Relaxed surfaces of Co4Au5 (I4/mmm)

Miller indices refer to the conventional cell with roughly a = 8.2 Å, c = 3.9 Å. A slab's termination, or an adsorbate's site, needn't be the most stable one. Unless it was free, the lattice is the bulk crystal's, which may come from another functional.

A (301) slab (40 Au and 32 Co atoms), relaxed in RPBE:
72
Lattice="8.4978 0 0 0 14.4583 0 0 0 21.4889" pbc="T T F"
Au 4.249 4.091 7.104
Au 0 11.32 7.104
Au 2.803 1.7 7.231
Au 5.695 1.7 7.231
Au 2.674 6.441 7.152
Au 5.824 6.441 7.152
Au 1.446 8.929 7.231
Au 7.052 8.929 7.231
Au 1.575 13.67 7.152
Au 6.923 13.67 7.152
Co 0 2.07 7.395
Co 4.249 9.299 7.395
Co 1.184 4.178 7.537
Co 7.314 4.178 7.537
Co 3.065 11.407 7.537
Co 5.433 11.407 7.537
Co 0 6.432 7.555
Co 4.249 13.662 7.555
Au 0 0.064 9.428
Au 4.249 7.293 9.428
Co 0 5.015 9.494
Co 4.249 12.244 9.494
Co 3.063 0.029 9.576
Co 5.435 0.029 9.576
Au 1.493 2.46 9.644
Au 7.004 2.46 9.644
Au 2.847 4.842 9.62
Au 5.651 4.842 9.62
Co 1.186 7.258 9.576
Co 7.312 7.258 9.576
Au 2.756 9.689 9.644
Au 5.742 9.689 9.644
Au 1.402 12.071 9.62
Au 7.096 12.071 9.62
Co 4.249 2.278 9.802
Co 0 9.507 9.802
Co 4.249 0.876 11.687
Co 0 8.106 11.687
Au 1.493 0.695 11.845
Au 7.004 0.695 11.845
Au 2.756 7.924 11.845
Au 5.742 7.924 11.845
Co 3.063 3.125 11.913
Co 5.435 3.125 11.913
Au 1.402 5.542 11.869
Au 7.096 5.542 11.869
Co 1.186 10.354 11.913
Co 7.312 10.354 11.913
Au 2.847 12.771 11.869
Au 5.651 12.771 11.869
Co 4.249 5.369 11.995
Co 0 12.598 11.995
Au 0 3.091 12.061
Au 4.249 10.32 12.061
Co 4.249 3.951 13.934
Co 0 11.18 13.934
Co 3.065 6.206 13.952
Co 5.433 6.206 13.952
Co 1.184 13.435 13.952
Co 7.314 13.435 13.952
Co 0 1.085 14.094
Co 4.249 8.314 14.094
Au 2.803 1.455 14.258
Au 5.695 1.455 14.258
Au 1.575 3.942 14.337
Au 6.923 3.942 14.337
Au 1.446 8.684 14.258
Au 7.052 8.684 14.258
Au 2.674 11.172 14.337
Au 5.824 11.172 14.337
Au 0 6.293 14.385
Au 4.249 13.522 14.385

A (301) slab with H added as an adsorbate (40 Au, 32 Co and 1 H atoms, net moment 0.4 μB), relaxed in RPBE with the first 36 atoms held:
73
Lattice="8.4978 0 0 0 14.4583 0 0 0 21.4889" pbc="T T F"
Au 4.249 4.091 5.854
Au 2.674 6.441 5.902
Au 5.824 6.441 5.902
Au 0 11.32 5.854
Au 1.575 13.67 5.902
Au 6.923 13.67 5.902
Au 2.803 1.7 5.981
Au 5.695 1.7 5.981
Au 1.446 8.929 5.981
Au 7.052 8.929 5.981
Co 0 2.07 6.145
Co 4.249 9.299 6.145
Co 1.184 4.178 6.287
Co 7.314 4.178 6.287
Co 0 6.432 6.305
Co 3.065 11.407 6.287
Co 5.433 11.407 6.287
Co 4.249 13.662 6.305
Au 0 0.064 8.178
Co 0 5.015 8.244
Au 4.249 7.293 8.178
Co 4.249 12.244 8.244
Co 3.063 0.029 8.326
Co 5.435 0.029 8.326
Co 1.186 7.258 8.326
Co 7.312 7.258 8.326
Au 1.493 2.46 8.394
Au 7.004 2.46 8.394
Au 2.847 4.842 8.37
Au 5.651 4.842 8.37
Au 2.756 9.689 8.394
Au 5.742 9.689 8.394
Au 1.402 12.071 8.37
Au 7.096 12.071 8.37
Co 4.249 2.278 8.552
Co 0 9.507 8.552
Co 8.494 8.127 10.446
Co 4.255 0.894 10.452
Au 1.45 0.73 10.644
Au 1.414 5.569 10.646
Au 7.074 5.58 10.648
Au 2.772 7.952 10.64
Au 5.714 7.964 10.644
Co 1.217 10.344 10.642
Au 2.862 12.833 10.619
Au 7.028 0.713 10.653
Co 3.046 3.124 10.661
Co 5.456 3.122 10.664
Au 8.485 3.177 10.732
Co 4.248 5.331 10.721
Au 4.233 10.407 10.736
Co 7.306 10.358 10.681
Co 0.027 12.555 10.717
Au 5.706 12.77 10.684
Co 4.248 2.408 12.647
Co 4.242 6.802 12.646
Co 0.045 9.632 12.638
Co 1.297 11.792 12.648
Co 3.052 4.595 12.66
Co 5.439 4.6 12.663
Co 7.425 11.82 12.706
Co 0.085 13.982 12.676
Au 1.529 2.412 13.081
Au 6.936 2.41 13.084
Au 1.48 7.086 13.146
Au 7.028 7.142 13.121
Au 2.748 9.549 13.116
Au 5.833 9.678 13.067
Au 2.8 14.395 13.102
Au 5.651 14.386 13.153
Au 8.472 4.744 13.268
Au 4.157 11.961 13.255
H 7.357 13.351 13.629

A (301) slab with OH added as an adsorbate (40 Au, 32 Co, 1 H and 1 O atoms, net moment 0.3 μB), relaxed in RPBE with the first 36 atoms held:
74
Lattice="8.4978 0 0 0 14.4583 0 0 0 21.4889" pbc="T T F"
Au 4.249 4.091 5.854
Au 2.674 6.441 5.902
Au 5.824 6.441 5.902
Au 0 11.32 5.854
Au 1.575 13.67 5.902
Au 6.923 13.67 5.902
Au 2.803 1.7 5.981
Au 5.695 1.7 5.981
Au 1.446 8.929 5.981
Au 7.052 8.929 5.981
Co 0 2.07 6.145
Co 4.249 9.299 6.145
Co 1.184 4.178 6.287
Co 7.314 4.178 6.287
Co 0 6.432 6.305
Co 3.065 11.407 6.287
Co 5.433 11.407 6.287
Co 4.249 13.662 6.305
Au 0 0.064 8.178
Co 0 5.015 8.244
Au 4.249 7.293 8.178
Co 4.249 12.244 8.244
Co 3.063 0.029 8.326
Co 5.435 0.029 8.326
Co 1.186 7.258 8.326
Co 7.312 7.258 8.326
Au 1.493 2.46 8.394
Au 7.004 2.46 8.394
Au 2.847 4.842 8.37
Au 5.651 4.842 8.37
Au 2.756 9.689 8.394
Au 5.742 9.689 8.394
Au 1.402 12.071 8.37
Au 7.096 12.071 8.37
Co 4.249 2.278 8.552
Co 0 9.507 8.552
Co 4.249 0.888 10.394
Co 0.001 8.093 10.43
Au 1.415 5.569 10.638
Au 7.082 5.565 10.64
Au 2.782 7.945 10.638
Au 5.719 7.943 10.64
Au 1.496 0.721 10.658
Au 7.004 0.725 10.658
Co 3.055 3.101 10.702
Co 5.442 3.103 10.704
Au 0.003 3.173 10.709
Co 4.248 5.328 10.727
Co 1.208 10.301 10.655
Co 7.289 10.3 10.654
Au 4.251 10.404 10.738
Co 0.001 12.484 10.686
Au 2.837 12.808 10.679
Au 5.661 12.813 10.677
Co 0 9.583 12.632
Co 8.497 13.914 12.578
Co 3.022 4.635 12.662
Co 5.465 4.64 12.663
Co 4.243 6.818 12.658
Co 1.186 11.747 12.654
Co 7.306 11.748 12.653
Co 4.248 2.569 12.777
Au 1.499 2.354 13.045
Au 6.995 2.369 13.043
Au 1.473 7.085 13.146
Au 2.709 9.564 13.101
Au 5.792 9.556 13.102
Au 7.009 7.067 13.155
Au 0.011 4.727 13.277
Au 4.256 11.903 13.28
Au 2.436 14.061 13.37
Au 6.06 14.074 13.364
O 4.247 1.114 14.086
H 4.255 1.346 15.032

A (301) slab (40 Au and 32 Co atoms), relaxed in RPBE with the first 36 atoms held:
72
Lattice="8.4978 0 0 0 14.4583 0 0 0 21.4889" pbc="T T F"
Au 4.249 4.091 5.854
Au 2.674 6.441 5.902
Au 5.824 6.441 5.902
Au 0 11.32 5.854
Au 1.575 13.67 5.902
Au 6.923 13.67 5.902
Au 2.803 1.7 5.981
Au 5.695 1.7 5.981
Au 1.446 8.929 5.981
Au 7.052 8.929 5.981
Co 0 2.07 6.145
Co 4.249 9.299 6.145
Co 1.184 4.178 6.287
Co 7.314 4.178 6.287
Co 0 6.432 6.305
Co 3.065 11.407 6.287
Co 5.433 11.407 6.287
Co 4.249 13.662 6.305
Au 0 0.064 8.178
Co 0 5.015 8.244
Au 4.249 7.293 8.178
Co 4.249 12.244 8.244
Co 3.063 0.029 8.326
Co 5.435 0.029 8.326
Co 1.186 7.258 8.326
Co 7.312 7.258 8.326
Au 1.493 2.46 8.394
Au 7.004 2.46 8.394
Au 2.847 4.842 8.37
Au 5.651 4.842 8.37
Au 2.756 9.689 8.394
Au 5.742 9.689 8.394
Au 1.402 12.071 8.37
Au 7.096 12.071 8.37
Co 4.249 2.278 8.552
Co 0 9.507 8.552
Co 4.249 0.896 10.445
Co 0.001 8.127 10.448
Au 1.471 0.718 10.643
Au 7.027 0.717 10.644
Au 1.418 5.564 10.647
Au 7.079 5.564 10.647
Au 2.776 7.948 10.643
Au 5.723 7.95 10.64
Au 2.831 12.793 10.648
Au 5.666 12.792 10.648
Co 3.044 3.115 10.663
Co 5.454 3.114 10.663
Au -0.001 3.165 10.741
Co 4.249 5.322 10.723
Co 1.206 10.349 10.663
Co 7.292 10.348 10.663
Au 4.248 10.394 10.741
Co 0 12.554 10.728
Co 4.249 2.41 12.648
Co 4.255 6.783 12.643
Co 0 9.639 12.647
Co 3.052 4.579 12.665
Co 5.449 4.577 12.665
Co 1.2 11.811 12.667
Co 7.301 11.812 12.667
Co 0.004 14.022 12.652
Au 1.552 2.369 13.094
Au 6.945 2.36 13.093
Au 1.483 7.081 13.141
Au 7.032 7.099 13.13
Au 2.694 9.592 13.093
Au 5.801 9.599 13.091
Au 2.776 14.322 13.135
Au 5.733 14.306 13.142
Au 8.489 4.709 13.262
Au 4.24 11.938 13.267

A (301) slab (50 Au and 40 Co atoms), relaxed in r2SCAN:
90
Lattice="8.3489 0 0 0 14.2831 0 0 0 23.6341" pbc="T T F"
Au 2.764 1.616 7.188
Au 5.585 1.616 7.188
Au 4.174 3.985 7.161
Au 2.669 6.347 7.203
Au 5.68 6.347 7.203
Au 1.411 8.758 7.188
Au 6.938 8.758 7.188
Au 0 11.127 7.161
Au 1.505 13.488 7.203
Au 6.843 13.488 7.203
Co 0 1.896 7.388
Co 4.174 9.038 7.388
Co 1.192 4.048 7.478
Co 7.157 4.048 7.478
Co 0 6.355 7.524
Co 2.983 11.19 7.478
Co 5.366 11.19 7.478
Co 4.174 13.496 7.524
Co 0 4.93 9.413
Co 4.174 12.072 9.413
Co 2.988 0.013 9.548
Co 5.361 0.013 9.548
Au 4.174 7.14 9.516
Co 1.187 7.154 9.548
Co 7.162 7.154 9.548
Au 0 14.281 9.516
Au 1.48 2.362 9.565
Au 6.869 2.362 9.565
Au 2.79 4.731 9.59
Au 5.559 4.731 9.59
Au 2.694 9.503 9.565
Au 5.655 9.503 9.565
Au 1.384 11.873 9.59
Au 6.965 11.873 9.59
Co 4.174 2.235 9.734
Co 0 9.376 9.734
Co 4.174 0.894 11.609
Co 0 8.035 11.609
Au 0 3.134 11.817
Co 3.009 3.134 11.817
Co 5.34 3.134 11.817
Au 1.407 5.55 11.772
Au 6.942 5.55 11.772
Co 1.166 10.276 11.817
Au 4.174 10.276 11.817
Co 7.183 10.276 11.817
Au 2.767 12.691 11.772
Au 5.582 12.691 11.772
Au 1.407 0.719 11.862
Au 6.942 0.719 11.862
Au 2.767 7.861 11.862
Au 5.582 7.861 11.862
Co 4.174 5.375 12.025
Co 0 12.517 12.025
Co 4.174 4.034 13.9
Co 0 11.176 13.9
Au 2.79 1.538 14.044
Au 5.559 1.538 14.044
Au 1.384 8.679 14.044
Au 6.965 8.679 14.044
Au 1.48 3.907 14.069
Au 6.869 3.907 14.069
Au 0 6.27 14.118
Co 2.988 6.256 14.086
Co 5.361 6.256 14.086
Au 2.694 11.048 14.069
Au 5.655 11.048 14.069
Co 1.187 13.397 14.086
Au 4.174 13.412 14.118
Co 7.162 13.397 14.086
Co 0 1.339 14.221
Co 4.174 8.48 14.221
Co 4.174 7.056 16.11
Co 0 14.197 16.11
Co 1.192 2.221 16.157
Co 7.157 2.221 16.157
Co 0 4.373 16.246
Co 2.983 9.362 16.157
Co 5.366 9.362 16.157
Co 4.174 11.514 16.246
Au 2.764 4.652 16.447
Au 5.585 4.652 16.447
Au 1.505 7.064 16.431
Au 6.843 7.064 16.431
Au 1.411 11.794 16.447
Au 6.938 11.794 16.447
Au 2.669 14.205 16.431
Au 5.68 14.205 16.431
Au 4.174 2.284 16.473
Au 0 9.425 16.473

A (110) slab (20 Au and 16 Co atoms), relaxed in r2SCAN with the first 12 atoms held:
36
Lattice="3.863 0 0 0 11.8071 0 0 0 24.0146" pbc="T T F"
Au 1.931 0 11.001
Au 0 2.012 11.001
Au 1.931 3.891 11.001
Au 0 5.904 11.001
Au 1.931 7.916 11.001
Au 0 9.795 11.001
Au 0 0 13.014
Au 1.931 5.904 13.014
Co 1.931 2.134 13.135
Co 0 3.769 13.135
Co 0 8.038 13.135
Co 1.931 9.673 13.135
Au 1.931 0 6.979
Au 0 5.904 6.979
Co 0 2.051 7.361
Co 1.931 3.853 7.361
Co 1.931 7.955 7.361
Co 0 9.756 7.361
Co 1.931 2.086 8.849
Co 0 3.817 8.849
Co 0 7.99 8.849
Co 1.931 9.721 8.849
Au 0 0 8.973
Au 1.931 5.904 8.973
Co 0 2.118 14.826
Co 1.931 3.785 14.826
Co 1.931 8.022 14.826
Co 0 9.689 14.826
Au 1.931 0 14.895
Au 0 5.904 14.895
Au 0 0 16.927
Au 1.931 1.99 16.883
Au 0 3.914 16.883
Au 1.931 5.904 16.927
Au 0 7.893 16.883
Au 1.931 9.817 16.883

A (100) slab (20 Au and 16 Co atoms), relaxed in r2SCAN:
36
Lattice="3.863 0 0 0 8.3489 0 0 0 29.5893" pbc="T T F"
Au 0 2.49 7.154
Au 0 5.859 7.154
Co 0 0 7.628
Au 1.931 4.174 8.298
Co 1.931 1.178 8.523
Co 1.931 7.171 8.523
Co 0 0 9.884
Au 0 2.797 9.942
Au 0 5.552 9.942
Au 1.931 1.449 11.294
Au 1.931 6.9 11.294
Co 1.931 4.174 11.534
Au 0 0 12.721
Co 0 3.007 12.694
Co 0 5.342 12.694
Co 1.931 4.174 13.835
Au 1.931 1.411 14.148
Au 1.931 6.938 14.148
Au 0 2.764 15.441
Au 0 5.585 15.441
Co 0 0 15.754
Co 1.931 1.167 16.896
Au 1.931 4.174 16.869
Co 1.931 7.182 16.896
Co 0 0 18.055
Au 0 2.725 18.295
Au 0 5.624 18.295
Au 1.931 1.378 19.647
Au 1.931 6.971 19.647
Co 1.931 4.174 19.706
Co 0 2.996 21.066
Co 0 5.352 21.066
Au 0 0 21.291
Co 1.931 4.174 21.961
Au 1.931 1.684 22.435
Au 1.931 6.665 22.435

A (211) slab (40 Au and 32 Co atoms), relaxed in r2SCAN:
72
Lattice="9.1992 0 0 -3.2443 10.9027 0 0 0 24.2152" pbc="T T F"
Au 1.067 5.09 7.343
Au 4.045 10.542 7.343
Co 4.877 1.666 7.467
Co -1.345 7.118 7.467
Co 2.995 3.36 7.611
Co 5.973 8.812 7.611
Au 0.579 0.723 7.809
Au 7.533 2.34 7.834
Au 3.556 6.175 7.809
Au 1.311 7.791 7.834
Au 5.422 4.203 7.928
Au -0.8 9.654 7.928
Au -1.206 4.87 8.819
Au 1.772 10.321 8.819
Co 2.941 1.394 8.904
Co 5.918 6.845 8.904
Co 1.076 3.079 9.089
Co 4.054 8.53 9.089
Co 3.21 3.752 9.94
Co 6.188 9.203 9.94
Au 5.563 1.882 9.969
Co 1.277 5.385 10.036
Au -0.659 7.333 9.969
Co 4.255 10.837 10.036
Au 0.829 0.821 10.636
Au 3.807 6.272 10.636
Au 8.109 2.72 10.737
Au 1.888 8.172 10.737
Au 5.987 4.513 10.767
Au -0.235 9.965 10.767
Au 3.407 1.66 11.629
Co 1.33 3.616 11.55
Au 6.384 7.112 11.629
Co 4.308 9.067 11.55
Co -0.548 5.298 11.778
Co 2.43 10.75 11.778
Co 7.858 0.524 12.437
Co 1.636 5.975 12.437
Au 3.903 4.162 12.586
Au -2.318 9.613 12.586
Co 5.98 2.206 12.665
Co -0.242 7.658 12.665
Au 1.324 1.309 13.448
Au 4.301 6.76 13.448
Au -0.799 3.102 13.478
Au 2.178 8.553 13.478
Au 6.481 5.001 13.58
Au 0.259 10.452 13.58
Co 6.033 0.437 14.179
Au 1.747 3.94 14.247
Co -0.189 5.888 14.179
Au 4.725 9.392 14.247
Co 4.1 2.07 14.276
Co -2.122 7.522 14.276
Co 6.234 2.744 15.126
Co 0.012 8.195 15.126
Co 4.369 4.428 15.311
Co -1.853 9.88 15.311
Au 8.516 0.953 15.396
Au 2.294 6.404 15.396
Au 1.888 1.62 16.287
Au 4.866 7.071 16.287
Au -0.222 3.482 16.381
Au 6.731 5.099 16.406
Au 2.755 8.934 16.381
Au 0.509 10.55 16.406
Co 4.315 2.462 16.604
Co -1.907 7.913 16.604
Co 2.433 4.156 16.749
Co 5.411 9.607 16.749
Au 6.243 0.732 16.872
Au 0.021 6.183 16.872

A (110) slab (40 Au and 32 Co atoms, net moment 0.3 μB), relaxed in r2SCAN:
72
Lattice="3.863 0 0 0 23.6141 0 0 0 26.0271" pbc="T T F"
Au 0 10.029 7.024
Au 1.931 12.056 7.037
Au 1.931 8.053 7.132
Au 0 14.093 7.175
Au 0 6.158 7.443
Au 1.931 16.107 7.607
Au 1.931 4.552 8.473
Au 1.931 18.482 8.914
Co 0 8.225 9.056
Co 1.931 9.848 9.078
Au 0 11.967 9.056
Co 1.931 14.022 9.232
Au 0 23.366 9.202
Co 0 15.645 9.345
Co 1.931 1.813 9.429
Co 0 3.21 9.417
Co 1.931 21.415 9.502
Co 0 20.065 9.571
Au 0 5.912 10.377
Co 1.931 8.074 10.654
Co 0 9.794 10.77
Co 1.931 3.609 10.917
Co 0 13.949 10.944
Co 1.931 15.668 10.926
Au 0 17.699 10.914
Au 1.931 11.832 10.95
Co 0 1.752 11.107
Co 1.931 19.842 11.208
Au 1.931 23.462 11.235
Co 0 21.54 11.267
Au 1.931 5.854 12.564
Au 0 7.841 12.626
Au 0 3.894 12.799
Au 1.931 9.723 12.933
Au 0 11.766 12.948
Au 1.931 13.811 13.01
Au 0 15.713 13.025
Au 1.931 1.928 13.147
Au 1.931 17.692 13.074
Au 0 19.657 13.196
Au 1.931 21.614 13.357
Au 0 23.589 13.457
Co 1.931 4.006 14.796
Au 0 6.08 14.781
Co 0 2.181 15.019
Co 1.931 8.002 15.005
Co 0 9.584 15.019
Au 1.931 11.719 14.954
Co 0 13.828 15.065
Co 1.931 15.514 15.181
Au 0 17.485 15.248
Co 1.931 19.606 15.153
Co 0 21.55 15.343
Au 1.931 23.464 15.736
Co 0 3.923 16.516
Co 1.931 2.564 16.575
Co 0 7.955 16.736
Co 1.931 9.607 16.729
Co 0 19.704 16.698
Au 1.931 5.681 16.789
Au 0 11.72 16.834
Co 1.931 13.79 16.791
Co 0 15.407 16.785
Co 1.931 21.113 16.852
Au 1.931 18.124 17.346
Au 0 1.065 17.359
Au 1.931 15.731 18.58
Au 0 5.886 18.677
Au 1.931 7.824 18.753
Au 0 9.744 18.81
Au 1.931 11.727 18.867
Au 0 13.727 18.861
